Relaxed structures from a DFT study of a recoiling Al atom in AlN (P63mc); wurtzite structure, bonded to 4 N, 192-atom cell at 0 K, away from that neighbour, 67° from pointing at a bonded neighbour, 72° from the c axis, on a line that passes 1.3 Å from the Al atom 4.2 Å ahead

They can include metastable forms, forms that only their symmetry keeps from distorting, and reference structures, such as a clean host or a free molecule. Many lattices were held, and may come from another functional. Learned potentials proposed many of the starting structures, and made any amorphous part.

A supercell after a recoil (96 Al and 96 N atoms), relaxed in r2SCAN:
192
Lattice="4.6548 8.0624 -9.9511 -4.6548 -8.0624 -9.9511 -4.6548 13.4373 0" pbc="T T T"
N 0.102 1.831 -18
N -1.455 4.542 -18.007
N -3.002 7.232 -17.994
N -4.545 9.933 -17.989
N -2.988 12.599 -17.899
Al -2.978 3.641 -17.381
Al -1.448 6.322 -17.39
Al -3.01 9.017 -17.391
Al -1.44 0.976 -17.32
Al 0.105 3.654 -17.306
Al -4.559 11.701 -17.348
N -1.466 0.924 -15.453
N -0.08 3.536 -15.532
N -3.044 3.644 -15.492
N -4.546 6.329 -15.511
N -1.468 6.332 -15.498
N -6.11 9.048 -15.536
N -3.024 9.017 -15.494
N 0.044 9.036 -15.497
N -4.563 11.701 -15.468
N -1.466 11.698 -15.46
N -3.027 14.367 -15.469
Al -6.056 7.276 -14.983
Al -1.466 -0.844 -14.893
Al -2.986 1.863 -14.893
Al 0.096 1.887 -14.877
Al -4.548 4.542 -14.91
Al -1.427 4.522 -14.91
Al -2.99 7.224 -14.913
Al 0.102 7.205 -14.909
Al -4.56 9.921 -14.908
Al -1.482 9.913 -14.891
Al -3.019 12.604 -14.877
N -6.023 7.289 -13.074
N 1.553 9.971 -13.064
N -3.008 -3.528 -13.022
N -4.565 -0.833 -13.015
N -1.464 -0.844 -12.995
N 0.088 1.839 -12.971
N -3.017 1.854 -12.994
N -4.599 4.544 -13.007
N -1.48 4.547 -12.998
N -2.99 7.234 -13.01
N 0.108 7.246 -12.994
N -4.555 9.929 -13.007
N -1.483 9.922 -12.992
N -3.018 12.601 -12.981
N 0.079 12.606 -12.998
N -1.466 15.262 -12.99
N 1.658 4.558 -12.594
Al -7.535 6.462 -12.599
Al -3.012 -1.725 -12.419
Al -4.561 0.958 -12.42
Al -1.458 0.955 -12.407
Al -6.128 3.638 -12.397
Al -3.012 3.646 -12.419
Al 0.102 3.654 -12.437
Al -4.518 6.331 -12.436
Al -1.437 6.324 -12.423
Al 1.65 6.329 -12.401
Al -3.018 9.019 -12.412
Al 0.05 9.018 -12.423
Al -6.093 9.065 -12.426
Al -4.564 11.717 -12.404
Al -1.472 11.713 -12.405
Al -3.018 14.397 -12.396
Al 0.084 14.396 -12.419
Al -1.478 17.06 -12.433
N -7.768 6.226 -10.657
N 3.305 8.935 -10.64
N -4.558 -4.42 -10.543
N -6.11 -1.736 -10.541
N -3.008 -1.741 -10.527
N -4.562 0.947 -10.526
N -1.47 0.932 -10.499
N -6.109 3.631 -10.51
N -3.028 3.636 -10.518
N 0.033 3.606 -10.494
N -4.583 6.317 -10.548
N -1.47 6.331 -10.518
N 1.631 6.4 -10.479
N -6.129 8.993 -10.538
N -3.015 9.012 -10.513
N 0.105 9.026 -10.526
N -4.565 11.694 -10.502
N -1.459 11.705 -10.502
N 1.67 11.677 -10.539
N -3.005 14.384 -10.484
N 0.113 14.373 -10.518
N -1.382 17.056 -10.5
N 0.094 19.852 -10.376
Al 1.64 4.525 -10.14
Al -6.125 7.205 -9.964
Al -4.556 -6.151 -9.888
Al -6.108 -3.514 -9.925
Al -3.013 -3.516 -9.913
Al -1.464 -0.851 -9.904
Al -4.558 -0.847 -9.929
Al -6.1 1.828 -9.921
Al -3.013 1.843 -9.928
Al 0.08 1.843 -9.927
Al -4.553 4.532 -9.922
Al -1.469 4.53 -9.933
Al -3.023 7.216 -9.936
Al 0.068 7.232 -9.917
Al -4.569 9.904 -9.917
Al -1.457 9.913 -9.931
Al 1.658 9.898 -9.946
Al -3.016 12.595 -9.906
Al 0.109 12.587 -9.932
Al -1.435 15.283 -9.929
Al 1.652 15.29 -9.937
Al 0.109 17.99 -9.938
Al -7.575 4.471 -9.771
Al 3.104 7.171 -9.757
N -3.02 -3.53 -8.052
N -4.566 -0.846 -8.052
N 1.646 4.548 -8.108
N -6.153 7.183 -8.104
N 1.679 9.899 -8.058
N -1.443 -0.849 -7.997
N -3.021 1.846 -8.024
N 0.091 1.844 -8.018
N -6.114 1.852 -8.031
N -4.573 4.535 -8.034
N -1.472 4.543 -8.034
N -3.033 7.211 -8.046
N 0.076 7.231 -8.022
N -4.559 9.91 -8.024
N -1.444 9.907 -8.039
N -3.016 12.589 -7.974
N 0.109 12.588 -8.039
N -1.443 15.283 -8.025
N 3.183 7.238 -7.935
Al -1.468 0.956 -7.452
Al -3.016 3.647 -7.452
Al 0.106 3.661 -7.5
Al -3 8.998 -7.465
Al -1.434 11.692 -7.454
Al -3.002 14.41 -7.47
Al 0.116 14.385 -7.459
Al -1.465 17.105 -7.502
Al -3.028 -1.764 -7.367
Al -4.571 0.927 -7.436
Al -6.09 3.625 -7.388
Al -7.67 6.34 -7.387
Al -4.592 6.332 -7.433
Al -1.475 6.329 -7.447
Al 1.615 6.306 -7.433
Al -6.154 8.99 -7.424
Al 0.111 9.017 -7.44
Al -4.574 11.677 -7.427
N -6 8.852 -5.652
N -3.027 -1.55 -5.574
N -3.015 3.653 -5.558
N 0.105 3.665 -5.574
N -1.452 6.324 -5.551
N -2.933 8.984 -5.582
N -1.446 1.022 -5.533
N -4.559 6.288 -5.542
N 1.635 6.323 -5.54
N 0.116 9.025 -5.545
N -1.449 11.708 -5.546
N -2.985 14.435 -5.544
N -4.55 11.683 -5.372
Al -1.554 -0.771 -5.053
Al -4.576 9.69 -5.089
Al -2.938 12.661 -5.054
Al -3.068 1.87 -5.022
Al 0.104 1.896 -5.015
Al -1.458 4.54 -4.982
Al 1.649 4.548 -4.973
Al -3.014 7.196 -4.97
Al 0.093 7.231 -4.963
Al -1.434 9.905 -4.964
Al -4.569 4.532 -4.945
Al -6.137 7.222 -4.947
Al -4.577 11.539 -3.398
N -4.546 9.781 -3.166
N 0.103 1.841 -3.075
N -1.456 4.526 -3.076
N -3.004 7.207 -3.067
N -1.47 9.93 -3.063
N -1.347 -0.758 -3.017
N -3.093 12.655 -3.046
Al -1.583 1.1 -2.646
Al -3.031 3.682 -2.478
Al 0.097 3.67 -2.473
Al -1.455 6.327 -2.479
Al -3 8.992 -2.479
Al -4.577 13.185 -1.582
N -3 9.03 -0.586
